Relaxed structures from a DFT study of adsorbed atomic Cl on the (100) surface of Cu (Fm-3m); unreconstructed, with the step along [011], on the vicinal (9 -1 1) surface with terraces 11.4 Å wide, one Cl per 7.6 Å of step

They can include metastable forms, forms that only their symmetry keeps from distorting, and reference structures, such as a clean host or a free molecule. Many lattices were held, and may come from another functional.

A slab (27 Cu atoms), relaxed in PBEsol with the first 13 atoms held:
27
Lattice="2.524 0 0 1.262 11.4974 0 0 0 24.2" pbc="T T F"
Cu 1.262 2.078 5.507
Cu 1.262 4.571 5.898
Cu 1.262 7.065 6.29
Cu 1.262 9.558 6.682
Cu 2.524 0.554 7.074
Cu 2.524 3.048 7.466
Cu 2.524 5.541 7.857
Cu 2.524 8.034 8.249
Cu 2.524 10.528 8.641
Cu 1.262 1.524 9.033
Cu 1.262 4.017 9.425
Cu 1.262 6.511 9.816
Cu 1.262 9.004 10.208
Cu 2.524 0.003 10.611
Cu 2.524 2.485 11.008
Cu 2.524 4.971 11.387
Cu 2.524 7.475 11.778
Cu 2.524 9.981 12.181
Cu 1.262 0.951 12.602
Cu 1.262 3.448 12.981
Cu 1.262 5.94 13.347
Cu 1.262 8.443 13.719
Cu 1.262 10.977 14.195
Cu 2.524 1.955 14.513
Cu 2.524 4.435 14.887
Cu 2.524 6.908 15.245
Cu 2.524 9.367 15.582

A slab (1 Cl and 81 Cu atoms), relaxed in PBEsol with the first 39 atoms held:
82
Lattice="7.5721 0 0 3.786 11.4974 0 0 0 24.2" pbc="T T F"
Cu 1.262 2.078 5.507
Cu 3.786 2.078 5.507
Cu 6.31 2.078 5.507
Cu 3.786 4.571 5.898
Cu 6.31 4.571 5.898
Cu 8.834 4.571 5.898
Cu 3.786 7.065 6.29
Cu 6.31 7.065 6.29
Cu 8.834 7.065 6.29
Cu 3.786 9.558 6.682
Cu 6.31 9.558 6.682
Cu 8.834 9.558 6.682
Cu 2.524 0.554 7.074
Cu 5.048 0.554 7.074
Cu 7.572 0.554 7.074
Cu 2.524 3.048 7.466
Cu 5.048 3.048 7.466
Cu 7.572 3.048 7.466
Cu 2.524 5.541 7.857
Cu 5.048 5.541 7.857
Cu 7.572 5.541 7.857
Cu 5.048 8.034 8.249
Cu 7.572 8.034 8.249
Cu 10.096 8.034 8.249
Cu 5.048 10.528 8.641
Cu 7.572 10.528 8.641
Cu 10.096 10.528 8.641
Cu 1.262 1.524 9.033
Cu 3.786 1.524 9.033
Cu 6.31 1.524 9.033
Cu 3.786 4.017 9.425
Cu 6.31 4.017 9.425
Cu 8.834 4.017 9.425
Cu 3.786 6.511 9.816
Cu 6.31 6.511 9.816
Cu 8.834 6.511 9.816
Cu 3.786 9.004 10.208
Cu 6.31 9.004 10.208
Cu 8.834 9.004 10.208
Cu 0 -0.001 10.604
Cu 2.524 -0.001 10.604
Cu 5.048 0.01 10.623
Cu 2.527 2.479 10.996
Cu 5.048 2.485 11.003
Cu 7.569 2.479 10.996
Cu 2.527 4.985 11.376
Cu 5.048 4.978 11.383
Cu 7.569 4.985 11.376
Cu 2.524 7.483 11.775
Cu 5.048 7.462 11.787
Cu 7.572 7.483 11.775
Cu 5.048 9.976 12.169
Cu 7.575 9.982 12.175
Cu 10.094 9.982 12.175
Cu 1.262 0.956 12.595
Cu 3.773 0.956 12.603
Cu 6.323 0.956 12.603
Cu 1.262 3.461 12.926
Cu 3.773 3.453 12.955
Cu 6.323 3.453 12.955
Cu 3.77 5.933 13.347
Cu 6.326 5.933 13.347
Cu 8.834 5.937 13.338
Cu 3.79 8.444 13.717
Cu 6.306 8.444 13.717
Cu 8.834 8.457 13.716
Cu 3.789 10.952 14.176
Cu 6.307 10.952 14.176
Cu 8.834 10.983 14.198
Cu 2.554 1.92 14.528
Cu 7.542 1.92 14.528
Cu 5.048 1.964 14.479
Cu 5.048 4.432 14.843
Cu 2.554 4.459 14.916
Cu 7.542 4.459 14.916
Cu 2.523 6.933 15.235
Cu 5.048 6.898 15.243
Cu 7.573 6.933 15.235
Cu 5.048 9.355 15.593
Cu 7.573 9.374 15.591
Cu 10.095 9.374 15.591
Cl 1.262 2.957 16.294

A slab (1 Cl and 81 Cu atoms), relaxed in PBEsol with the first 39 atoms held:
82
Lattice="7.5721 0 0 3.786 11.4974 0 0 0 24.2" pbc="T T F"
Cu 1.262 2.078 5.507
Cu 3.786 2.078 5.507
Cu 6.31 2.078 5.507
Cu 3.786 4.571 5.898
Cu 6.31 4.571 5.898
Cu 8.834 4.571 5.898
Cu 3.786 7.065 6.29
Cu 6.31 7.065 6.29
Cu 8.834 7.065 6.29
Cu 3.786 9.558 6.682
Cu 6.31 9.558 6.682
Cu 8.834 9.558 6.682
Cu 2.524 0.554 7.074
Cu 5.048 0.554 7.074
Cu 7.572 0.554 7.074
Cu 2.524 3.048 7.466
Cu 5.048 3.048 7.466
Cu 7.572 3.048 7.466
Cu 2.524 5.541 7.857
Cu 5.048 5.541 7.857
Cu 7.572 5.541 7.857
Cu 5.048 8.034 8.249
Cu 7.572 8.034 8.249
Cu 10.096 8.034 8.249
Cu 5.048 10.528 8.641
Cu 7.572 10.528 8.641
Cu 10.096 10.528 8.641
Cu 1.262 1.524 9.033
Cu 3.786 1.524 9.033
Cu 6.31 1.524 9.033
Cu 3.786 4.017 9.425
Cu 6.31 4.017 9.425
Cu 8.834 4.017 9.425
Cu 3.786 6.511 9.816
Cu 6.31 6.511 9.816
Cu 8.834 6.511 9.816
Cu 3.786 9.004 10.208
Cu 6.31 9.004 10.208
Cu 8.834 9.004 10.208
Cu 0 0.001 10.607
Cu 2.525 0 10.604
Cu 5.047 0 10.604
Cu 2.525 2.479 11
Cu 5.047 2.479 11
Cu 7.572 2.486 10.995
Cu 2.524 4.977 11.382
Cu 5.048 4.977 11.382
Cu 7.572 4.989 11.397
Cu 2.523 7.477 11.769
Cu 5.049 7.477 11.769
Cu 7.572 7.483 11.783
Cu 5.049 9.982 12.175
Cu 7.572 9.975 12.176
Cu 10.095 9.982 12.175
Cu 1.26 0.949 12.587
Cu 3.786 0.928 12.597
Cu 6.312 0.949 12.587
Cu 3.786 3.444 12.946
Cu 1.259 3.451 12.951
Cu 6.313 3.451 12.951
Cu 3.786 5.956 13.343
Cu 6.296 5.958 13.35
Cu 8.849 5.958 13.35
Cu 3.786 8.449 13.699
Cu 6.292 8.449 13.72
Cu 8.852 8.449 13.72
Cu 3.786 10.961 14.189
Cu 6.29 10.962 14.198
Cu 8.854 10.962 14.198
Cu 2.525 1.946 14.486
Cu 5.047 1.946 14.486
Cu 7.572 1.957 14.489
Cu 2.527 4.413 14.844
Cu 5.045 4.413 14.844
Cu 7.572 4.447 14.857
Cu 7.572 6.929 15.23
Cu 2.501 6.864 15.289
Cu 5.071 6.864 15.289
Cu 5.083 9.378 15.636
Cu 7.572 9.381 15.566
Cu 10.061 9.378 15.636
Cl 3.786 8.035 17.093

A slab (1 Cl and 81 Cu atoms), relaxed in PBEsol with the first 39 atoms held:
82
Lattice="7.5721 0 0 3.786 11.4974 0 0 0 24.2" pbc="T T F"
Cu 1.262 2.078 5.507
Cu 3.786 2.078 5.507
Cu 6.31 2.078 5.507
Cu 3.786 4.571 5.898
Cu 6.31 4.571 5.898
Cu 8.834 4.571 5.898
Cu 3.786 7.065 6.29
Cu 6.31 7.065 6.29
Cu 8.834 7.065 6.29
Cu 3.786 9.558 6.682
Cu 6.31 9.558 6.682
Cu 8.834 9.558 6.682
Cu 2.524 0.554 7.074
Cu 5.048 0.554 7.074
Cu 7.572 0.554 7.074
Cu 2.524 3.048 7.466
Cu 5.048 3.048 7.466
Cu 7.572 3.048 7.466
Cu 2.524 5.541 7.857
Cu 5.048 5.541 7.857
Cu 7.572 5.541 7.857
Cu 5.048 8.034 8.249
Cu 7.572 8.034 8.249
Cu 10.096 8.034 8.249
Cu 5.048 10.528 8.641
Cu 7.572 10.528 8.641
Cu 10.096 10.528 8.641
Cu 1.262 1.524 9.033
Cu 3.786 1.524 9.033
Cu 6.31 1.524 9.033
Cu 3.786 4.017 9.425
Cu 6.31 4.017 9.425
Cu 8.834 4.017 9.425
Cu 3.786 6.511 9.816
Cu 6.31 6.511 9.816
Cu 8.834 6.511 9.816
Cu 3.786 9.004 10.208
Cu 6.31 9.004 10.208
Cu 8.834 9.004 10.208
Cu 2.524 0.001 10.608
Cu 5.048 0.001 10.608
Cu 7.572 0.003 10.606
Cu 2.524 2.486 11.002
Cu 5.048 2.486 11.002
Cu 7.572 2.493 11.013
Cu 2.526 4.978 11.382
Cu 5.046 4.978 11.382
Cu 7.572 4.977 11.382
Cu 2.524 7.479 11.776
Cu 5.048 7.479 11.776
Cu 7.572 7.465 11.783
Cu 5.047 9.98 12.178
Cu 7.572 9.975 12.172
Cu 10.097 9.98 12.178
Cu 1.258 0.951 12.587
Cu 3.786 0.95 12.589
Cu 6.314 0.951 12.587
Cu 1.281 3.461 12.974
Cu 3.786 3.461 12.978
Cu 6.291 3.461 12.974
Cu 3.786 5.933 13.347
Cu 6.29 5.932 13.343
Cu 8.854 5.932 13.343
Cu 3.786 8.448 13.72
Cu 6.313 8.448 13.718
Cu 8.831 8.448 13.718
Cu 3.786 10.982 14.192
Cu 6.314 10.962 14.186
Cu 8.83 10.962 14.186
Cu 2.513 1.92 14.484
Cu 5.059 1.92 14.484
Cu 7.572 1.964 14.49
Cu 7.572 4.439 14.842
Cu 2.466 4.424 14.967
Cu 5.106 4.424 14.967
Cu 2.513 6.947 15.235
Cu 5.059 6.947 15.235
Cu 7.572 6.902 15.23
Cu 5.046 9.384 15.59
Cu 7.572 9.357 15.596
Cu 10.098 9.384 15.59
Cl 3.786 4.13 16.766

A slab (1 Cl and 81 Cu atoms), relaxed in PBEsol with the first 39 atoms held:
82
Lattice="7.5721 0 0 3.786 11.4974 0 0 0 24.2" pbc="T T F"
Cu 1.262 2.078 5.507
Cu 3.786 2.078 5.507
Cu 6.31 2.078 5.507
Cu 3.786 4.571 5.898
Cu 6.31 4.571 5.898
Cu 8.834 4.571 5.898
Cu 3.786 7.065 6.29
Cu 6.31 7.065 6.29
Cu 8.834 7.065 6.29
Cu 3.786 9.558 6.682
Cu 6.31 9.558 6.682
Cu 8.834 9.558 6.682
Cu 2.524 0.554 7.074
Cu 5.048 0.554 7.074
Cu 7.572 0.554 7.074
Cu 2.524 3.048 7.466
Cu 5.048 3.048 7.466
Cu 7.572 3.048 7.466
Cu 2.524 5.541 7.857
Cu 5.048 5.541 7.857
Cu 7.572 5.541 7.857
Cu 5.048 8.034 8.249
Cu 7.572 8.034 8.249
Cu 10.096 8.034 8.249
Cu 5.048 10.528 8.641
Cu 7.572 10.528 8.641
Cu 10.096 10.528 8.641
Cu 1.262 1.524 9.033
Cu 3.786 1.524 9.033
Cu 6.31 1.524 9.033
Cu 3.786 4.017 9.425
Cu 6.31 4.017 9.425
Cu 8.834 4.017 9.425
Cu 3.786 6.511 9.816
Cu 6.31 6.511 9.816
Cu 8.834 6.511 9.816
Cu 3.786 9.004 10.208
Cu 6.31 9.004 10.208
Cu 8.834 9.004 10.208
Cu 0 0 10.607
Cu 2.524 0.001 10.608
Cu 5.048 0 10.607
Cu 2.524 2.482 11.003
Cu 5.049 2.483 11.001
Cu 7.571 2.483 11.001
Cu 2.524 4.977 11.383
Cu 5.049 4.981 11.382
Cu 7.571 4.981 11.382
Cu 2.524 7.477 11.768
Cu 5.05 7.489 11.788
Cu 7.57 7.489 11.788
Cu 5.05 9.975 12.18
Cu 7.57 9.975 12.18
Cu 10.096 9.976 12.182
Cu 1.264 0.944 12.591
Cu 3.784 0.944 12.591
Cu 6.31 0.951 12.59
Cu 1.262 3.45 12.956
Cu 3.786 3.45 12.956
Cu 6.31 3.454 12.959
Cu 3.79 5.946 13.33
Cu 8.831 5.946 13.33
Cu 6.31 5.955 13.335
Cu 3.774 8.456 13.734
Cu 8.846 8.456 13.734
Cu 6.31 8.469 13.759
Cu 3.788 10.963 14.167
Cu 6.31 10.97 14.2
Cu 8.832 10.963 14.167
Cu 2.524 1.951 14.495
Cu 5.046 1.955 14.489
Cu 7.574 1.955 14.489
Cu 2.524 4.426 14.854
Cu 5.048 4.44 14.856
Cu 7.572 4.44 14.856
Cu 2.524 6.888 15.222
Cu 5.046 6.919 15.237
Cu 7.574 6.919 15.237
Cu 5.05 9.385 15.633
Cu 7.57 9.385 15.633
Cu 10.096 9.35 15.66
Cl 10.096 10.188 17.597

A slab (1 Cl and 81 Cu atoms), relaxed in PBEsol with the first 39 atoms held:
82
Lattice="7.5721 0 0 3.786 11.4974 0 0 0 24.2" pbc="T T F"
Cu 1.262 2.078 5.507
Cu 3.786 2.078 5.507
Cu 6.31 2.078 5.507
Cu 3.786 4.571 5.898
Cu 6.31 4.571 5.898
Cu 8.834 4.571 5.898
Cu 3.786 7.065 6.29
Cu 6.31 7.065 6.29
Cu 8.834 7.065 6.29
Cu 3.786 9.558 6.682
Cu 6.31 9.558 6.682
Cu 8.834 9.558 6.682
Cu 2.524 0.554 7.074
Cu 5.048 0.554 7.074
Cu 7.572 0.554 7.074
Cu 2.524 3.048 7.466
Cu 5.048 3.048 7.466
Cu 7.572 3.048 7.466
Cu 2.524 5.541 7.857
Cu 5.048 5.541 7.857
Cu 7.572 5.541 7.857
Cu 5.048 8.034 8.249
Cu 7.572 8.034 8.249
Cu 10.096 8.034 8.249
Cu 5.048 10.528 8.641
Cu 7.572 10.528 8.641
Cu 10.096 10.528 8.641
Cu 1.262 1.524 9.033
Cu 3.786 1.524 9.033
Cu 6.31 1.524 9.033
Cu 3.786 4.017 9.425
Cu 6.31 4.017 9.425
Cu 8.834 4.017 9.425
Cu 3.786 6.511 9.816
Cu 6.31 6.511 9.816
Cu 8.834 6.511 9.816
Cu 3.786 9.004 10.208
Cu 6.31 9.004 10.208
Cu 8.834 9.004 10.208
Cu 0 0 10.607
Cu 2.524 0 10.607
Cu 5.048 0.001 10.605
Cu 2.524 2.482 11
Cu 5.048 2.484 10.999
Cu 7.572 2.482 11
Cu 2.524 4.982 11.381
Cu 5.048 4.984 11.379
Cu 7.572 4.982 11.381
Cu 2.525 7.485 11.776
Cu 5.048 7.498 11.795
Cu 7.572 7.485 11.776
Cu 5.048 9.975 12.177
Cu 7.573 9.977 12.181
Cu 10.096 9.977 12.181
Cu 1.262 0.944 12.589
Cu 3.786 0.95 12.588
Cu 6.311 0.95 12.588
Cu 1.262 3.451 12.949
Cu 3.786 3.455 12.952
Cu 6.31 3.455 12.952
Cu 8.834 5.95 13.327
Cu 3.791 5.955 13.328
Cu 6.305 5.955 13.328
Cu 3.758 8.469 13.748
Cu 6.338 8.469 13.748
Cu 8.834 8.46 13.746
Cu 3.781 10.971 14.181
Cu 6.315 10.971 14.181
Cu 8.834 10.958 14.16
Cu 2.523 1.954 14.486
Cu 5.048 1.958 14.483
Cu 7.573 1.954 14.486
Cu 2.523 4.43 14.848
Cu 7.573 4.43 14.848
Cu 5.048 4.447 14.851
Cu 2.528 6.89 15.224
Cu 5.048 6.931 15.235
Cu 7.568 6.89 15.224
Cu 5.048 9.386 15.583
Cu 7.52 9.369 15.697
Cu 10.148 9.369 15.697
Cl 8.834 9.854 17.409

A slab (1 Cl and 81 Cu atoms), relaxed in PBEsol with the first 39 atoms held:
82
Lattice="7.5721 0 0 3.786 11.4974 0 0 0 24.2" pbc="T T F"
Cu 1.262 2.078 5.507
Cu 3.786 2.078 5.507
Cu 6.31 2.078 5.507
Cu 3.786 4.571 5.898
Cu 6.31 4.571 5.898
Cu 8.834 4.571 5.898
Cu 3.786 7.065 6.29
Cu 6.31 7.065 6.29
Cu 8.834 7.065 6.29
Cu 3.786 9.558 6.682
Cu 6.31 9.558 6.682
Cu 8.834 9.558 6.682
Cu 2.524 0.554 7.074
Cu 5.048 0.554 7.074
Cu 7.572 0.554 7.074
Cu 2.524 3.048 7.466
Cu 5.048 3.048 7.466
Cu 7.572 3.048 7.466
Cu 2.524 5.541 7.857
Cu 5.048 5.541 7.857
Cu 7.572 5.541 7.857
Cu 5.048 8.034 8.249
Cu 7.572 8.034 8.249
Cu 10.096 8.034 8.249
Cu 5.048 10.528 8.641
Cu 7.572 10.528 8.641
Cu 10.096 10.528 8.641
Cu 1.262 1.524 9.033
Cu 3.786 1.524 9.033
Cu 6.31 1.524 9.033
Cu 3.786 4.017 9.425
Cu 6.31 4.017 9.425
Cu 8.834 4.017 9.425
Cu 3.786 6.511 9.816
Cu 6.31 6.511 9.816
Cu 8.834 6.511 9.816
Cu 3.786 9.004 10.208
Cu 6.31 9.004 10.208
Cu 8.834 9.004 10.208
Cu 0 0.001 10.605
Cu 2.524 0.001 10.607
Cu 5.048 0.001 10.607
Cu 2.524 2.483 11
Cu 5.048 2.483 11
Cu 7.572 2.485 10.998
Cu 2.524 4.983 11.381
Cu 5.048 4.983 11.381
Cu 7.572 4.984 11.378
Cu 2.523 7.487 11.776
Cu 5.049 7.487 11.776
Cu 7.572 7.498 11.795
Cu 5.047 9.979 12.181
Cu 7.572 9.976 12.176
Cu 10.097 9.979 12.181
Cu 3.786 0.945 12.588
Cu 1.263 0.952 12.588
Cu 6.309 0.952 12.588
Cu 3.786 3.454 12.949
Cu 1.262 3.457 12.952
Cu 6.31 3.457 12.952
Cu 3.786 5.953 13.328
Cu 6.315 5.956 13.327
Cu 8.829 5.956 13.327
Cu 3.786 8.463 13.747
Cu 6.282 8.471 13.75
Cu 8.862 8.471 13.75
Cu 3.786 10.961 14.16
Cu 6.307 10.971 14.182
Cu 8.838 10.971 14.182
Cu 2.525 1.956 14.486
Cu 5.047 1.956 14.486
Cu 7.572 1.96 14.481
Cu 2.525 4.433 14.848
Cu 5.047 4.433 14.848
Cu 7.572 4.446 14.85
Cu 2.52 6.895 15.224
Cu 5.052 6.895 15.224
Cu 7.572 6.929 15.233
Cu 7.572 9.382 15.585
Cu 5.097 9.375 15.7
Cu 10.047 9.375 15.7
Cl 3.786 9.907 17.402
